Relaxed point defects in STeCd2 (Pna21)

Each is one defect in a periodic cell, named by the atoms that it adds and removes. Nearby atoms may have rearranged, and its site needn't be the most stable one. Unless it was free, the lattice is the bulk crystal's, which may come from another functional.

Cd in place of one S atom (Cd25S11Te12, charge -2), relaxed in r2SCAN:
48
Lattice="-7.6095 0 7.1791 0 -8.7678 7.1791 7.6095 8.7678 7.1791" pbc="T T T"
Cd 0.133 0.542 2.418
S -0.66 -1.357 3.896
Cd 3.302 5.317 6.055
Cd -0.381 -1.208 6.441
Cd 3.1 1.217 6.383
Cd -0.52 3.173 6.449
Te 0.642 -3.774 7.133
Te -3.043 -1.004 7.229
S 0.677 1.03 7.249
S 4.382 3.301 7.158
Cd -3.17 -5.276 9.723
Cd 4.271 3.473 9.701
Cd 0.588 0.984 9.802
Cd -3.283 3.343 9.753
Cd 0.8 -3.254 9.93
Cd -6.726 -3.014 9.879
Cd 4.694 -1.219 10.034
Cd 4.613 7.487 10.042
Cd -3 -1.118 10.065
Cd 0.746 5.704 10.088
Te 6.972 3.422 10.462
Te -4.385 -7.667 10.647
S 3.267 -3.274 10.706
S -0.503 -1.151 10.737
Te -0.594 -5.531 10.839
S -4.329 -3.235 10.777
Te -4.591 1.079 10.787
Te 3.214 1.089 10.847
Te -0.641 3.32 10.833
S 3.197 5.489 10.82
Cd 6.329 2.545 13.099
Cd -4.321 -3.51 13.346
Cd -0.528 -0.962 13.294
Cd 3.193 5.511 13.389
Cd -4.27 -7.323 13.494
Cd 6.861 -0.161 13.582
Cd 2.914 1.237 13.705
Cd -0.716 3.389 13.694
S 0.457 1.171 14.342
S 4.183 3.376 14.34
Te 0.54 5.894 14.255
S -2.886 -5.332 14.417
Te 0.756 -3.212 14.427
Te -3.144 -1.12 14.383
Te 4.316 -1.124 14.404
Cd -6.598 -6.957 14.61
Cd 0.518 0.954 16.926
S -0.546 -1.041 18.089

Cd in place of one S atom (Cd25S11Te12, charge -4), loosely relaxed in r2SCAN:
48
Lattice="-7.6095 0 7.1791 0 -8.7678 7.1791 7.6095 8.7678 7.1791" pbc="T T T"
Cd 0.236 0.317 2.116
S -0.731 -1.388 3.789
Cd 3.38 5.386 6.123
Cd -0.382 -0.815 6.247
Cd -4.742 1.011 6.25
Cd -0.689 3.368 6.346
Cd -1.174 -6.261 6.482
Cd 3.099 1.206 6.46
Te 0.656 -3.24 7.079
Te -3.01 -1.1 7.25
S 0.636 1.295 7.237
S 4.392 3.286 7.208
Cd 1.237 -6.252 7.94
Cd -3.527 3.27 9.593
Cd -3.168 -5.278 9.686
Cd 0.502 1.053 9.778
Cd 4.348 3.442 9.767
Cd 4.583 7.435 9.819
Cd -6.819 -3.204 9.916
Cd 0.793 -3.151 9.895
Cd 4.704 -1.278 10.078
Cd -3.036 -1.183 10.074
Cd 0.684 5.676 10.105
Te -4.335 -7.707 10.55
S 3.237 -3.319 10.736
Te -0.572 -5.479 10.754
S -4.376 -3.287 10.782
S -0.544 -1.09 10.759
Te 3.139 1.055 10.79
Te -0.826 3.331 10.765
Te 6.948 3.302 10.774
S 3.164 5.481 10.774
Te -4.608 0.987 10.882
Cd -0.537 -0.972 13.311
Cd -4.315 -3.563 13.357
Cd 3.111 5.505 13.366
Cd -0.717 3.238 13.65
Cd 2.98 1.116 13.692
Te 4.655 -1.081 14.188
S -3.072 -5.593 14.25
S 4.05 3.366 14.338
Te 0.468 5.673 14.293
Te 0.785 -3.188 14.439
Te -3.126 -1.165 14.411
S 0.511 1.095 14.361
Cd 0.528 0.95 16.96
S -0.541 -1.052 18.111
Cd 0.241 0.031 20.793

Cd in place of one S atom (Cd25S11Te12, charge +3, atomic moments summing to 0.5 μB), relaxed in r2SCAN:
48
Lattice="-7.6095 0 7.1791 0 -8.7678 7.1791 7.6095 8.7678 7.1791" pbc="T T T"
Cd 0.463 0.866 3.276
S -0.615 -1.282 3.743
Cd -1.196 -5.16 6.137
Cd 3.316 5.397 6.147
Cd -0.549 -1.023 6.288
Cd -4.14 1.19 6.286
Cd 3.005 1.299 6.423
Cd -0.718 3.165 6.447
S 0.567 1.073 7.14
S 4.365 3.311 7.131
Te -3.158 -1.211 7.224
Te 0.745 -3.486 7.286
Cd 1.674 -6.138 8.231
Cd -3.38 -5.365 9.707
Cd 0.561 0.948 9.707
Cd 4.281 3.436 9.664
Cd -3.093 3.574 9.803
Cd 4.548 -1.2 9.874
Cd 0.824 5.568 9.908
Cd -6.783 -3.173 9.988
Cd -2.978 -1.251 10.035
Cd 4.593 7.522 10.024
Cd 0.812 -3.091 10.17
S -4.368 -3.269 10.727
Te 3.167 1.083 10.723
Te -4.395 1.157 10.709
Te 6.938 3.291 10.669
S 3.234 5.493 10.717
Te -4.503 -7.716 10.751
Te -0.733 -5.438 10.755
S 3.262 -3.235 10.768
S -0.567 -1.085 10.768
Te -0.556 3.276 10.812
Cd -0.884 7.3 13.046
Cd -4.256 -3.378 13.23
Cd 3.151 5.328 13.22
Cd -0.523 -0.944 13.324
Cd 2.915 1.241 13.497
Cd -0.807 3.102 13.625
Te 0.684 -3.294 14.29
Te -3.18 -1.031 14.252
S -3.186 -5.411 14.392
Te 4.418 -0.984 14.406
S 0.546 1.094 14.387
S 4.217 3.29 14.355
Te 0.63 5.449 14.375
Cd 0.482 0.905 16.917
S -0.613 -1.198 17.792

Cd in place of one S atom (Cd25S11Te12, charge -1, atomic moments summing to 0.5 μB), relaxed in r2SCAN:
48
Lattice="-7.6095 0 7.1791 0 -8.7678 7.1791 7.6095 8.7678 7.1791" pbc="T T T"
Cd 0.577 0.896 2.785
S -0.55 -1.167 3.767
Cd 3.286 5.334 6.105
Cd -0.348 -1.255 6.316
Cd 3.097 1.211 6.503
Cd -4.289 1.288 6.485
Cd -0.593 3.128 6.499
Te 0.61 -3.814 7.141
Te -2.981 -1.109 7.238
S 0.647 0.989 7.224
S 4.388 3.314 7.179
Cd -3.263 -5.352 9.728
Cd 4.308 3.509 9.715
Cd -6.733 -2.974 9.827
Cd 0.59 0.97 9.781
Cd -3.204 3.42 9.777
Cd 0.83 -3.248 9.916
Cd 4.631 -1.232 9.982
Cd -2.931 -1.233 10.062
Cd 0.832 5.693 10.053
Cd 4.663 7.594 10.052
Te 6.985 3.478 10.552
S 3.267 -3.277 10.747
Te -4.456 -7.676 10.779
S -4.352 -3.262 10.757
S -0.458 -1.16 10.753
Te 3.226 1.108 10.813
Te -0.567 3.339 10.822
S 3.265 5.553 10.805
Te -0.672 -5.448 10.884
Te -4.331 1.084 10.893
Cd 6.214 2.555 13.147
Cd 6.769 -0.248 13.222
Cd -4.375 -3.549 13.318
Cd -0.554 -0.974 13.309
Cd 3.155 5.492 13.362
Cd 2.84 1.204 13.652
Cd -0.734 3.408 13.668
Te 0.515 5.932 14.213
S 0.406 1.183 14.335
S 4.089 3.342 14.35
S -2.988 -5.399 14.426
Te 0.715 -3.251 14.408
Te -3.178 -1.177 14.352
Te 4.32 -1.085 14.419
Cd -6.773 -7.119 14.557
Cd 0.5 1.03 16.902
S -0.565 -1.053 17.924

Cd in place of one S atom (Cd25S11Te12, charge -3, atomic moments summing to 0.5 μB), relaxed in r2SCAN:
48
Lattice="-7.6095 0 7.1791 0 -8.7678 7.1791 7.6095 8.7678 7.1791" pbc="T T T"
Cd 0.375 0.204 2.266
S -0.732 -1.445 3.858
Cd 3.369 5.397 6.102
Cd -1.071 -6.127 6.183
Cd -0.461 -0.901 6.335
Cd -0.624 3.303 6.315
Cd 3.092 1.209 6.476
Te 0.611 -3.366 7.087
Te -3.122 -1.029 7.226
S 0.63 1.213 7.236
S 4.381 3.303 7.178
Cd 1.145 -6.343 7.995
Cd -3.448 3.296 9.609
Cd -3.176 -5.32 9.69
Cd 4.269 3.455 9.727
Cd 0.515 1.036 9.788
Cd -6.776 -3.181 9.899
Cd 0.792 -3.175 9.916
Cd 4.573 7.467 9.904
Cd -3.032 -1.183 10.05
Cd 4.719 -1.267 10.072
Cd 0.683 5.681 10.09
Te -4.412 -7.698 10.648
Te 6.935 3.303 10.57
Te -0.547 -5.559 10.692
S 3.243 -3.308 10.72
S -0.545 -1.115 10.736
S -4.35 -3.296 10.771
Te 3.154 1.053 10.787
Te -0.784 3.326 10.778
S 3.157 5.484 10.784
Te -4.56 1.013 10.89
Cd -0.528 -0.974 13.289
Cd -4.328 -3.513 13.351
Cd 3.151 5.459 13.37
Cd -4.69 -7.524 13.508
Cd 3.003 1.165 13.668
Cd -0.722 3.27 13.659
S -3.008 -5.492 14.259
Te 4.599 -1.072 14.268
S 0.527 1.11 14.317
S 4.176 3.352 14.322
Te 0.512 5.718 14.269
Te 0.776 -3.203 14.417
Te -3.119 -1.143 14.409
Cd 0.505 0.886 16.893
S -0.537 -1.056 18.136
Cd -0.099 0.047 20.987

Cd in place of one Te atom (Cd25S12Te11, charge +4), loosely relaxed in r2SCAN:
48
Lattice="-7.6095 0 7.1791 0 -8.7678 7.1791 7.6095 8.7678 7.1791" pbc="T T T"
Cd 0.526 0.904 2.462
S -0.568 -1.139 3.507
Cd -0.826 -0.545 5.876
Cd 3.363 5.309 6.11
Cd -1.116 -6.159 6.165
Cd 3.031 1.291 6.161
Cd -4.625 1.091 6.284
Cd -0.866 3.102 6.465
Te -3.149 -1.205 7.124
S 4.322 3.208 7.135
S 0.615 0.995 7.27
Cd 2.12 -0.57 8.698
Cd -3.329 -5.423 9.651
Cd -3.406 3.406 9.7
Cd 4.315 3.399 9.656
Cd -2.976 -1.294 9.912
Cd 0.878 5.696 9.925
Cd 4.605 7.468 9.905
Cd -6.776 -3.149 9.997
Cd 0.246 1.258 10.041
Cd 4.793 -1.288 10.168
Te -4.461 0.99 10.626
Te -4.443 -7.769 10.685
S -4.328 -3.319 10.684
S 3.214 -3.243 10.703
S -0.555 -1.087 10.735
Te 6.927 3.354 10.739
S 3.257 5.444 10.678
Te -0.724 -5.601 10.797
Cd 0.721 -3.28 10.843
Te 3.113 1.052 10.816
Te -0.816 3.596 10.806
Cd -3.829 -3.604 13.07
Cd 3.258 5.254 13.191
Cd -0.405 -0.95 13.305
Cd -0.449 7.713 13.354
Cd -0.836 3.219 13.622
Cd 2.885 1.124 13.758
S -7.026 -7.683 14.308
Te 0.65 -3.363 14.259
Te 4.484 -1.112 14.278
S 4.284 3.191 14.294
S -3.308 -5.639 14.353
Te -3.241 -1.204 14.368
S 0.44 1.125 14.359
Te 0.72 5.411 14.387
Cd 0.525 1.027 16.923
S -0.449 -1.083 17.966

Cd in place of one Te atom (Cd25S12Te11, charge -2), relaxed in r2SCAN:
48
Lattice="-7.6095 0 7.1791 0 -8.7678 7.1791 7.6095 8.7678 7.1791" pbc="T T T"
Cd 0.467 1.019 2.505
S -0.558 -1.127 3.442
Cd 0.343 -1.139 5.901
Cd 3.284 5.332 6.266
Cd 2.984 1.231 6.444
Cd -1.062 3.143 6.379
Cd -0.739 -5.624 6.466
Cd -4.415 1.132 6.502
Te -2.698 -1.162 7.065
S 0.509 1.176 7.137
S 4.384 3.244 7.206
Cd 0.278 -3.453 7.55
Cd -3.21 -5.381 9.702
Cd 0.463 0.912 9.677
Cd -3.387 3.442 9.651
Cd 4.33 3.399 9.76
Cd -6.811 -3.168 9.883
Cd -2.987 -1.248 9.896
Cd 1.005 -2.817 9.987
Cd 0.788 5.591 10.007
Cd 4.589 7.542 10.01
Cd 4.628 -1.234 10.088
S -4.366 -3.29 10.643
Te -0.72 3.285 10.711
Te 6.944 3.296 10.742
Te -4.445 -7.701 10.816
Te -0.621 -5.403 10.798
Te -4.485 1.05 10.758
Te 3.091 1.061 10.766
S 3.24 5.481 10.771
S 3.378 -3.281 10.936
S -0.653 -1 10.93
Cd -4.988 -2.905 13.143
Cd -0.587 -0.98 13.442
Cd 3.451 5.363 13.358
Cd -0.484 7.754 13.357
Cd -0.815 3.114 13.534
Cd 2.904 1.207 13.583
Te 0.74 5.381 14.244
S -6.904 -7.779 14.315
S -3.518 -5.304 14.289
S 4.297 3.161 14.332
Te 0.608 -3.369 14.371
Te 4.469 -1.057 14.361
S 0.507 1.101 14.403
Te -3.189 -1.087 14.455
Cd 0.54 0.98 16.956
S -0.53 -1.117 17.968

Cd in place of one Te atom (Cd25S12Te11, charge -4), loosely relaxed in r2SCAN:
48
Lattice="-7.6095 0 7.1791 0 -8.7678 7.1791 7.6095 8.7678 7.1791" pbc="T T T"
Cd 0.502 1.042 2.489
S -0.615 -1.007 3.449
Cd -0.145 -0.927 6.095
Cd 3.284 5.287 6.205
Cd -0.773 3.165 6.295
Cd 3.108 1.076 6.498
Cd -0.837 -5.434 6.804
Cd 0.636 -3.249 7.018
Te -3.048 -0.99 6.978
S 0.683 1.317 7.23
S 4.384 3.218 7.222
Cd -3.211 -5.318 9.586
Cd 1 -2.919 9.637
Cd 0.519 0.979 9.731
Cd -2.897 -1.149 9.783
Cd -3.271 3.392 9.812
Cd 4.367 3.429 9.786
Cd 4.65 -1.286 9.939
Cd 0.798 5.644 9.962
Cd 4.57 7.604 9.985
Cd -6.75 -3.109 10.421
S -4.186 -3.203 10.54
Te -0.6 -5.355 10.707
Te 3.17 1.033 10.744
Te -4.484 -7.615 10.753
S -0.567 -1.029 10.814
Te -4.471 1.035 10.808
S 3.227 5.522 10.763
S 3.361 -3.295 10.883
Te -0.603 3.338 10.857
Te 6.896 3.32 10.923
Cd -4.761 -4.124 13.021
Cd -0.788 -0.946 13.339
Cd 3.297 5.397 13.37
Cd -0.507 7.708 13.39
Cd -4.647 -7.484 13.622
Cd 2.798 1.148 13.55
Cd -0.761 3.22 13.686
S -7.075 -7.724 14.303
Te 0.633 -3.234 14.334
Te -3.334 -1.378 14.342
Te 4.416 -1.072 14.333
S 4.134 3.161 14.254
S 0.406 1.059 14.411
S -3.07 -5.649 14.49
Te 0.702 5.45 14.559
Cd 0.452 1.061 16.978
S -0.542 -1.107 17.986

Cd in place of one Te atom (Cd25S12Te11, charge +1, atomic moments summing to 0.4 μB), relaxed in r2SCAN:
48
Lattice="-7.6095 0 7.1791 0 -8.7678 7.1791 7.6095 8.7678 7.1791" pbc="T T T"
Cd 0.499 1.015 2.499
S -0.547 -1.105 3.537
Cd -0.703 -0.606 5.964
Cd 3.315 5.316 6.201
Cd -0.796 -5.615 6.291
Cd -4.585 1.136 6.391
Cd 2.971 1.225 6.366
Cd -0.791 3.201 6.404
Te -3.102 -1.195 7.197
S 0.549 1.145 7.212
S 4.352 3.213 7.174
Cd 0.524 -3.375 7.39
Cd -3.257 -5.371 9.678
Cd 4.278 3.402 9.714
Cd 0.494 0.978 9.791
Cd -3.278 3.41 9.766
Cd -6.815 -3.171 9.959
Cd -3.003 -1.229 10.039
Cd 0.794 5.625 10.026
Cd 4.598 7.517 9.963
Cd 0.904 -2.972 10.136
Cd 4.632 -1.238 10.07
Te -0.627 -5.376 10.732
S -4.375 -3.302 10.738
Te -4.498 1.055 10.742
Te 6.932 3.308 10.68
S 3.245 5.486 10.741
Te -4.426 -7.704 10.763
S 3.315 -3.29 10.835
Te 3.128 1.052 10.762
Te -0.663 3.325 10.792
S -0.609 -1.06 10.861
Cd -3.976 -3.481 13.193
Cd 3.291 5.246 13.269
Cd -0.505 7.811 13.327
Cd -0.586 -0.941 13.414
Cd 2.968 1.198 13.58
Cd -0.813 3.156 13.615
S -7.016 -7.636 14.311
Te 4.476 -1.079 14.342
S 4.383 3.21 14.32
Te 0.688 5.46 14.332
S -3.271 -5.558 14.373
Te 0.662 -3.285 14.371
Te -3.257 -1.112 14.409
S 0.542 1.118 14.37
Cd 0.551 0.961 16.916
S -0.539 -1.098 17.95

Cd in place of one Te atom (Cd25S12Te11, charge +3, atomic moments summing to 0.5 μB), relaxed in r2SCAN:
48
Lattice="-7.6095 0 7.1791 0 -8.7678 7.1791 7.6095 8.7678 7.1791" pbc="T T T"
Cd 0.516 0.963 2.489
S -0.575 -1.101 3.533
Cd -0.812 -0.522 5.921
Cd -1.102 -6.159 6.183
Cd 3.352 5.32 6.171
Cd -4.597 1.132 6.314
Cd 3.01 1.297 6.278
Cd -0.796 3.151 6.419
Te -3.149 -1.187 7.165
S 0.598 1.082 7.249
S 4.352 3.224 7.175
Cd 1.806 -1.191 8.538
Cd -3.328 -5.401 9.641
Cd -3.325 3.384 9.717
Cd 4.29 3.368 9.709
Cd 0.343 1.161 9.901
Cd 0.85 5.668 9.946
Cd 4.596 7.484 9.909
Cd -6.801 -3.125 10.018
Cd -3.027 -1.251 9.972
Cd 4.747 -1.304 10.119
Cd 0.753 -3.162 10.508
Te -4.431 -7.743 10.713
Te -0.705 -5.488 10.735
S -4.351 -3.316 10.709
Te -4.491 1.035 10.704
Te 3.09 0.971 10.693
S 3.256 5.456 10.697
S 3.265 -3.303 10.777
S -0.638 -1.05 10.833
Te 6.929 3.347 10.752
Te -0.737 3.486 10.815
Cd -3.767 -3.541 13.095
Cd 3.266 5.274 13.212
Cd -0.458 7.708 13.343
Cd -0.467 -0.932 13.381
Cd 2.901 1.145 13.561
Cd -0.818 3.189 13.627
S -7.011 -7.69 14.321
Te 0.664 -3.324 14.305
Te 4.488 -1.074 14.286
S 4.286 3.195 14.286
S -3.253 -5.603 14.352
Te -3.219 -1.131 14.378
S 0.505 1.137 14.376
Te 0.715 5.416 14.401
Cd 0.542 1.013 16.928
S -0.477 -1.09 17.96

Cd in place of one Te atom (Cd25S12Te11, charge -1, atomic moments summing to 0.5 μB), relaxed in r2SCAN:
48
Lattice="-7.6095 0 7.1791 0 -8.7678 7.1791 7.6095 8.7678 7.1791" pbc="T T T"
Cd 0.525 0.977 2.507
S -0.609 -1.12 3.402
Cd 0.002 -0.989 5.92
Cd 3.287 5.326 6.196
Cd -0.724 -5.699 6.548
Cd -4.395 1.163 6.47
Cd 3.04 1.27 6.508
Cd -1.011 3.156 6.519
Te -2.738 -1.168 7.058
S 0.567 1.204 7.19
S 4.422 3.295 7.225
Cd 0.459 -3.418 7.423
Cd 0.515 0.92 9.727
Cd -3.345 3.364 9.666
Cd -3.264 -5.381 9.775
Cd 4.36 3.414 9.78
Cd -6.839 -3.157 9.856
Cd -2.942 -1.222 9.886
Cd 0.784 5.583 10.012
Cd 4.542 7.544 9.956
Cd 0.817 -3.186 10.109
Cd 4.572 -1.278 10.077
S -4.381 -3.229 10.603
Te -0.7 3.268 10.742
Te -4.497 -7.716 10.798
S 3.28 -3.339 10.843
S -0.565 -1.111 10.838
Te -4.469 1.015 10.814
Te 3.136 1.067 10.786
Te 6.968 3.328 10.833
S 3.234 5.48 10.768
Te -0.676 -5.525 10.883
Cd -5.135 -2.38 12.898
Cd 3.449 5.326 13.333
Cd -0.486 7.757 13.322
Cd -0.53 -0.981 13.378
Cd 2.959 1.224 13.604
Cd -0.784 3.116 13.554
Te 0.753 5.398 14.236
S -6.893 -7.781 14.323
S -3.436 -5.383 14.34
Te 4.473 -1.074 14.318
Te 0.645 -3.347 14.37
Te -3.135 -1.074 14.431
S 0.544 1.099 14.398
S 4.369 3.187 14.387
Cd 0.481 0.98 16.956
S -0.574 -1.136 17.942

Cd in place of one Te atom (Cd25S12Te11, charge -3, atomic moments summing to 0.5 μB), relaxed in r2SCAN:
48
Lattice="-7.6095 0 7.1791 0 -8.7678 7.1791 7.6095 8.7678 7.1791" pbc="T T T"
Cd 0.473 1.02 2.515
S -0.563 -1.113 3.435
Cd 0.281 -1.14 5.97
Cd 3.269 5.314 6.259
Cd -0.999 3.104 6.384
Cd -0.673 -5.605 6.542
Cd -4.484 1.165 6.496
Cd 3.031 1.175 6.465
Te -2.796 -1.069 7.017
S 0.58 1.228 7.179
S 4.386 3.234 7.214
Cd 0.345 -3.392 7.512
Cd -3.182 -5.354 9.651
Cd 0.476 0.935 9.693
Cd -3.378 3.423 9.678
Cd -2.955 -1.206 9.837
Cd 4.343 3.4 9.77
Cd -6.797 -3.15 9.916
Cd 0.97 -2.797 9.979
Cd 4.628 -1.251 10.039
Cd 0.791 5.605 9.991
Cd 4.593 7.569 10.004
S -4.319 -3.255 10.544
Te -0.703 3.307 10.743
Te -4.445 -7.662 10.79
Te -0.613 -5.405 10.801
Te -4.484 1.046 10.779
Te 3.111 1.055 10.77
Te 6.942 3.326 10.785
S 3.242 5.495 10.757
S 3.37 -3.285 10.933
S -0.663 -0.954 10.954
Cd -5.04 -3.248 13.079
Cd 3.463 5.386 13.353
Cd -0.512 7.72 13.359
Cd -0.671 -0.957 13.474
Cd 2.89 1.218 13.587
Cd -0.809 3.124 13.558
S -6.961 -7.805 14.321
S -3.403 -5.379 14.332
S 4.31 3.17 14.288
Te 0.749 5.375 14.261
Te 0.602 -3.336 14.359
Te -3.269 -1.206 14.422
Te 4.442 -1.064 14.352
S 0.493 1.1 14.42
Cd 0.528 1.014 16.977
S -0.535 -1.109 17.965

Te in place of one Cd atom (Cd47S24Te25, charge +2), relaxed in r2SCAN:
96
Lattice="-7.6095 -8.7678 -7.1791 -7.6095 8.7678 -7.1791 15.2189 0 -7.1791" pbc="T T T"
Cd 0.563 0.862 -19.027
S 3.193 -3.297 -17.986
S -0.613 -1.103 -17.95
Te 3.124 1.037 -17.934
Te -4.467 1.076 -17.936
Cd 3.208 -3.439 -15.454
Cd -8.13 -0.982 -15.427
Cd -0.569 -0.975 -15.388
Cd 3.348 5.314 -15.395
Cd 6.687 -5.793 -15.101
Cd -4.631 1.208 -15.097
Cd 2.975 1.222 -15.11
Cd -0.818 3.17 -15.061
Te 0.678 5.479 -14.463
S 4.279 -5.517 -14.396
Te 0.623 -3.315 -14.358
Te -10.742 -1.102 -14.357
Te 4.419 -1.114 -14.385
S -7.068 1.082 -14.357
S 0.528 1.115 -14.394
S 4.364 3.234 -14.362
S -3.261 3.262 -14.387
Te -3.179 -1.101 -14.348
Cd 4.073 -5.302 -11.889
Cd -10.782 3.242 -11.886
Cd 0.497 -7.799 -11.81
Cd -3.345 -5.345 -11.797
Cd -7.106 0.912 -11.804
Cd 0.429 0.97 -11.832
Cd 8.095 1.05 -11.824
Cd -3.332 3.428 -11.828
Cd 4.277 3.427 -11.812
Cd -6.841 -3.151 -11.562
Cd 4.341 -1.194 -11.576
Cd 0.767 5.617 -11.59
Cd 4.57 7.516 -11.56
Cd 0.69 -3.143 -11.535
Cd -10.63 -1.277 -11.537
Cd -3.064 -1.258 -11.521
Cd 8.359 5.619 -11.541
Te 8.383 -3.11 -11.347
Te -0.716 -5.472 -10.783
Te 6.806 -5.506 -10.829
S 11.007 -3.404 -10.827
S 3.131 -3.266 -10.755
S -0.627 -1.098 -10.775
S 6.821 -1.018 -10.823
Te 10.705 1.024 -10.782
Te -4.489 1.071 -10.788
Te -8.233 3.284 -10.762
Te -0.711 3.337 -10.807
S -4.389 5.495 -10.772
S 3.193 5.505 -10.802
S -0.571 7.651 -10.807
Te -8.305 -5.444 -10.703
S -4.435 -3.286 -10.715
S -8.2 -1.145 -10.716
Te 3.028 1.129 -10.747
Te 6.882 3.328 -10.747
Cd -4.241 -3.439 -8.185
Cd 3.227 -3.439 -8.194
Cd -0.529 -0.966 -8.228
Cd -8.185 -0.9 -8.187
Cd 7.005 -0.939 -8.197
Cd -4.317 5.32 -8.222
Cd 3.257 5.331 -8.242
Cd -4.608 -7.603 -7.993
Cd -0.797 -5.654 -7.972
Cd 10.549 1.183 -7.969
Cd -4.61 1.253 -7.978
Cd -0.822 3.14 -7.978
Cd 2.951 1.238 -7.912
Cd -8.42 3.139 -7.95
Cd 6.756 3.151 -7.92
S -7.046 -7.701 -7.19
S -3.256 -5.557 -7.23
Te 0.61 -3.325 -7.18
Te -3.167 -1.066 -7.194
Te 4.408 -1.087 -7.185
Te 12.072 -1.083 -7.203
S -7.041 1.106 -7.182
S 0.512 1.109 -7.167
S 8.13 1.105 -7.191
S -3.243 3.251 -7.168
S 4.322 3.269 -7.171
Te -6.942 5.422 -7.178
Te 0.64 5.436 -7.187
Te -6.999 -3.387 -7.022
Cd 0.482 0.971 -4.616
Cd -3.317 3.392 -4.617
Cd 0.796 -3.151 -4.367
Cd 4.592 -1.25 -4.36
Cd -2.971 -1.215 -4.394
S -0.574 -1.121 -3.591
Te 3.108 1.051 -3.619
Cd -0.516 -1.025 -1.042

One Cd vacancy (Cd47S24Te24, charge -2), relaxed in r2SCAN:
95
Lattice="-7.6095 -8.7678 -7.1791 -7.6095 8.7678 -7.1791 15.2189 0 -7.1791" pbc="T T T"
Cd 0.419 1.089 -18.956
S 3.229 -3.26 -17.963
S -0.569 -1.093 -17.978
Te -4.47 1.099 -17.984
Te 3.114 1.098 -17.998
Cd 3.284 5.336 -15.545
Cd 3.324 -3.419 -15.393
Cd -8.115 -0.961 -15.419
Cd -0.498 -0.952 -15.425
Cd -0.798 3.147 -15.33
Cd -4.597 1.241 -15.158
Cd 3.015 1.233 -15.174
S 4.398 -5.496 -14.378
Te 0.671 -3.314 -14.392
Te -10.737 -1.07 -14.371
Te -3.13 -1.073 -14.374
Te 4.483 -1.056 -14.382
S -7.038 1.117 -14.377
S 0.561 1.134 -14.404
S -3.22 3.271 -14.401
S 4.362 3.285 -14.391
Te 0.67 5.451 -14.409
Cd 0.515 -7.809 -11.854
Cd 0.491 0.982 -11.854
Cd -3.294 3.428 -11.851
Cd -3.299 -5.334 -11.815
Cd 4.462 -5.339 -11.794
Cd 8.056 0.839 -11.808
Cd -7.101 0.957 -11.811
Cd 4.314 3.426 -11.837
Cd -10.953 3.518 -11.792
Cd 0.809 -3.151 -11.563
Cd 0.797 5.625 -11.621
Cd 8.396 5.629 -11.557
Cd 4.6 7.55 -11.562
Cd -6.826 -3.152 -11.53
Cd -10.629 -1.204 -11.524
Cd -3.019 -1.236 -11.536
Cd 4.649 -1.22 -11.533
Te 7.08 -5.228 -10.888
Te -0.669 -5.459 -10.789
Te -8.296 -5.446 -10.76
S -4.384 -3.269 -10.77
S 3.237 -3.271 -10.809
S 10.771 -3.244 -10.841
S 7.034 -1.203 -10.837
S -8.181 -1.113 -10.773
S -0.567 -1.109 -10.802
Te -4.473 1.083 -10.776
Te 3.105 1.082 -10.803
Te 10.718 1.06 -10.81
Te -8.29 3.306 -10.793
Te -0.68 3.329 -10.787
Te 6.948 3.297 -10.816
S -4.376 5.502 -10.795
S 3.229 5.504 -10.795
S -0.571 7.656 -10.795
Cd 7.116 -0.973 -8.363
Cd 3.311 -3.418 -8.262
Cd -4.469 -3.421 -8.18
Cd -8.052 -1.088 -8.181
Cd -0.528 -0.959 -8.236
Cd 3.298 5.342 -8.246
Cd -4.323 5.35 -8.233
Cd -0.812 -5.606 -7.95
Cd 3.016 1.221 -7.975
Cd 10.638 1.25 -7.984
Cd -8.414 3.128 -7.963
Cd 6.823 3.136 -7.991
Cd -0.801 3.154 -7.958
Cd -4.611 -7.511 -7.915
Cd -8.316 -5.462 -7.897
Cd -4.61 1.21 -7.925
S -7.05 -7.628 -7.19
S -3.236 -5.477 -7.191
Te 0.685 -3.307 -7.201
Te -3.132 -1.087 -7.19
Te 4.501 -1.072 -7.206
Te 12.066 -1.088 -7.208
S -7.054 1.099 -7.2
S 0.573 1.118 -7.198
S 8.179 1.097 -7.225
S -3.242 3.275 -7.195
S 4.378 3.268 -7.199
Te -6.954 5.466 -7.21
Te 0.678 5.458 -7.19
Te -6.918 -3.275 -6.893
Cd 0.505 0.986 -4.633
Cd -3.314 3.411 -4.626
Cd 0.777 -3.147 -4.363
Cd 4.594 -1.22 -4.383
Cd -3.036 -1.308 -4.331
S -0.561 -1.096 -3.61
Te 3.132 1.084 -3.585
Cd -0.525 -0.918 -1.048
